Relaxed crystal structures

Sc6Ti3C8 (P-31m), relaxed in r2SCAN:
{"group": "P-31m", "cell": {"a": 5.563, "c": 7.992}, "sites": [["Ti", "1a", 0, 0, 0], ["Ti", "2c", "1/3", "2/3", 0], ["C", "6k", 0.3298, 0, 0.1511], ["Sc", "6k", 0.6469, 0, 0.3194], ["C", "2d", "1/3", "2/3", 0.5]]}

Ti9C6Bi2 (P-31m), relaxed in r2SCAN:
{"group": "P-31m", "cell": {"a": 5.447, "c": 9.352}, "sites": [["Ti", "1a", 0, 0, 0], ["Ti", "2c", "1/3", "2/3", 0], ["C", "6k", 0.3349, 0, 0.1383], ["Ti", "6k", 0.6643, 0, 0.2449], ["Bi", "2d", "1/3", "2/3", 0.5]]}

Ti9C6Bi2 (Cm), relaxed in r2SCAN:
{"group": "Cm", "cell": {"a": 5.42, "b": 9.385, "c": 9.601, "beta": 100.83}, "sites": [["Ti", "2a", 0, 0, 0], ["Ti", "4b", 0.0001, 0.3333, -0.0003], ["C", "2a", 0.7098, 0, 0.1365], ["C", "4b", 0.7133, 0.3324, 0.1365], ["Ti", "2a", 0.4144, 0, 0.2443], ["Ti", "4b", 0.415, 0.3334, 0.2451], ["Bi", "4b", 0.1659, 0.3332, 0.4978], ["Ti", "2a", 0.5891, 0, 0.7543], ["Ti", "4b", 0.5831, 0.3312, 0.7543], ["C", "2a", 0.2855, 0, 0.8563], ["C", "4b", 0.2889, 0.3334, 0.8657]]}

Ti9C6Bi2 (C2/m), relaxed in r2SCAN:
{"group": "C2/m", "cell": {"a": 16.048, "b": 3.144, "c": 9.573, "beta": 100.29}, "sites": [["Ti", "2a", 0, 0, 0], ["Ti", "4i", 0.3335, 0, 0.0014], ["C", "4i", 0.2361, 0, 0.1373], ["C", "4i", 0.57, 0, 0.1323], ["C", "4i", 0.9043, 0, 0.1422], ["Ti", "4i", 0.1353, 0, 0.2437], ["Ti", "4i", 0.4732, 0, 0.2492], ["Ti", "4i", 0.8033, 0, 0.2463], ["Bi", "4i", 0.6214, 0, 0.5007]]}

Ti9C6Sb2 (C2/m), relaxed in r2SCAN:
{"group": "C2/m", "cell": {"a": 16.048, "b": 3.121, "c": 9.389, "beta": 100.36}, "sites": [["Ti", "2a", 0, 0, 0], ["Ti", "4i", 0.3334, 0, 0.0014], ["C", "4i", 0.2362, 0, 0.1403], ["C", "4i", 0.5701, 0, 0.1339], ["C", "4i", 0.9044, 0, 0.1453], ["Ti", "4i", 0.1353, 0, 0.2494], ["Ti", "4i", 0.4739, 0, 0.2557], ["Ti", "4i", 0.8041, 0, 0.2531], ["Sb", "4i", 0.6197, 0, 0.5008]]}

Hf9C6Sb2 (C2/m), relaxed in r2SCAN:
{"group": "C2/m", "cell": {"a": 17.123, "b": 3.321, "c": 9.896, "beta": 100.9}, "sites": [["Hf", "2a", 0, 0, 0], ["Hf", "4i", 0.3337, 0, 0.0008], ["C", "4i", 0.237, 0, 0.1412], ["C", "4i", 0.5711, 0, 0.1382], ["C", "4i", 0.9049, 0, 0.1476], ["Hf", "4i", 0.1384, 0, 0.2587], ["Hf", "4i", 0.4754, 0, 0.2639], ["Hf", "4i", 0.8052, 0, 0.2592], ["Sb", "4i", 0.6198, 0, 0.5029]]}

Ti9CuC6Sb2 (C2/m), relaxed in PBEsol:
{"group": "C2/m", "cell": {"a": 15.901, "b": 3.099, "c": 9.403, "beta": 98.87}, "sites": [["Ti", "2a", 0, 0, 0], ["Ti", "4i", 0.3337, 0, 0.0004], ["C", "4i", 0.2341, 0, 0.1367], ["C", "4i", 0.5675, 0, 0.1351], ["C", "4i", 0.9018, 0, 0.1386], ["Ti", "4i", 0.1326, 0, 0.2486], ["Ti", "4i", 0.4687, 0, 0.2536], ["Ti", "4i", 0.801, 0, 0.2486], ["Sb", "4i", 0.6404, 0, 0.5032], ["Cu", "2c", 0, 0, 0.5]]}

Ti7W2C6Sb2 (C2/m), relaxed in PBEsol:
{"group": "C2/m", "cell": {"a": 15.708, "b": 3.078, "c": 9.358, "beta": 100.94}, "sites": [["Ti", "2a", 0, 0, 0], ["Ti", "4i", 0.3344, 0, 0.0003], ["C", "4i", 0.2369, 0, 0.139], ["C", "4i", 0.5708, 0, 0.1367], ["C", "4i", 0.9059, 0, 0.1412], ["Ti", "4i", 0.1388, 0, 0.2571], ["W", "4i", 0.4757, 0, 0.2589], ["Ti", "4i", 0.8063, 0, 0.2546], ["Sb", "4i", 0.6206, 0, 0.5025]]}

Ti7Nb2C6Sb2 (C2/m), relaxed in r2SCAN:
{"group": "C2/m", "cell": {"a": 16.132, "b": 3.133, "c": 9.411, "beta": 100.59}, "sites": [["Ti", "2a", 0, 0, 0], ["Ti", "4i", 0.3335, 0, 0.0015], ["C", "4i", 0.2364, 0, 0.1384], ["C", "4i", 0.5711, 0, 0.1346], ["C", "4i", 0.9042, 0, 0.1427], ["Ti", "4i", 0.138, 0, 0.2504], ["Nb", "4i", 0.4751, 0, 0.2615], ["Ti", "4i", 0.8036, 0, 0.2514], ["Sb", "4i", 0.6253, 0, 0.5014]]}

Ti7Mo2C6Sb2 (C2/m), relaxed in r2SCAN:
{"group": "C2/m", "cell": {"a": 15.871, "b": 3.11, "c": 9.396, "beta": 100.85}, "sites": [["Ti", "2a", 0, 0, 0], ["Ti", "4i", 0.3344, 0, 0], ["C", "4i", 0.237, 0, 0.1403], ["C", "4i", 0.5709, 0, 0.1363], ["C", "4i", 0.9056, 0, 0.1416], ["Ti", "4i", 0.1381, 0, 0.2562], ["Mo", "4i", 0.4751, 0, 0.2575], ["Ti", "4i", 0.8067, 0, 0.2544], ["Sb", "4i", 0.6196, 0, 0.5021]]}

Ti8MoC6Sb2 (Cm), relaxed in PBEsol:
{"group": "Cm", "cell": {"a": 15.841, "b": 3.096, "c": 9.298, "beta": 100.71}, "sites": [["Ti", "2a", 0, 0, 0], ["Ti", "2a", 0.3336, 0, -0.0004], ["Ti", "2a", 0.6662, 0, 0.9985], ["C", "2a", 0.2366, 0, 0.1375], ["C", "2a", 0.5709, 0, 0.1334], ["C", "2a", 0.9049, 0, 0.1402], ["Ti", "2a", 0.1376, 0, 0.2524], ["Mo", "2a", 0.4743, 0, 0.2552], ["Ti", "2a", 0.8051, 0, 0.2524], ["Sb", "2a", 0.6171, 0, 0.4992], ["Sb", "2a", 0.3805, 0, 0.4967], ["C", "2a", 0.7632, 0, 0.8581], ["C", "2a", 0.4294, 0, 0.8631], ["C", "2a", 0.0951, 0, 0.8552], ["Ti", "2a", 0.8631, 0, 0.7462], ["Ti", "2a", 0.5258, 0, 0.7431], ["Ti", "2a", 0.1943, 0, 0.7444]]}

Ti8MoC6Sb2 (Cm), relaxed in r2SCAN:
{"group": "Cm", "cell": {"a": 15.979, "b": 3.122, "c": 9.369, "beta": 100.7}, "sites": [["Ti", "2a", 0, 0, 0], ["Ti", "2a", 0.3337, 0, 0.9991], ["Ti", "2a", 0.6662, 0, 0.9983], ["C", "2a", 0.2368, 0, 0.1377], ["C", "2a", 0.5711, 0, 0.1327], ["C", "2a", 0.9051, 0, 0.1405], ["Ti", "2a", 0.1375, 0, 0.2514], ["Mo", "2a", 0.4749, 0, 0.2543], ["Ti", "2a", 0.8055, 0, 0.2516], ["Sb", "2a", 0.6182, 0, 0.4986], ["Sb", "2a", 0.3804, 0, 0.4958], ["C", "2a", 0.7631, 0, 0.8571], ["C", "2a", 0.4294, 0, 0.8624], ["C", "2a", 0.095, 0, 0.8533], ["Ti", "2a", 0.8633, 0, 0.746], ["Ti", "2a", 0.5253, 0, 0.7428], ["Ti", "2a", 0.1944, 0, 0.7443]]}

Ti8MoC6Sb2 (Pc), relaxed in r2SCAN:
{"group": "Pc", "cell": {"a": 9.4, "b": 9.265, "c": 5.372, "beta": 101.21}, "sites": [["Ti", "2a", 0.0017, 0.75, -0.0026], ["Ti", "2a", 0.0023, 0.9184, 0.5013], ["Ti", "2a", 1, 0.582, 0.5], ["Mo", "2a", 0.2479, 0.2527, 0.9183], ["Ti", "2a", 0.7509, 0.2471, 0.0805], ["Ti", "2a", 0.2577, 0.4191, 0.4182], ["Ti", "2a", 0.7461, 0.0802, 0.5779], ["Ti", "2a", 0.2588, 0.9167, 0.9184], ["Ti", "2a", 0.7432, 0.5835, 0.0802], ["C", "2a", 0.1347, 0.4184, 0.7078], ["C", "2a", 0.8645, 0.082, 0.289], ["C", "2a", 0.1392, 0.2508, 0.2159], ["C", "2a", 0.8581, 0.2492, 0.7824], ["C", "2a", 0.1414, 0.9179, 0.215], ["C", "2a", 0.8563, 0.5828, 0.7822], ["Sb", "2a", 0.4989, 0.8895, 0.6791], ["Sb", "2a", 0.5005, 0.6102, 0.3142]]}
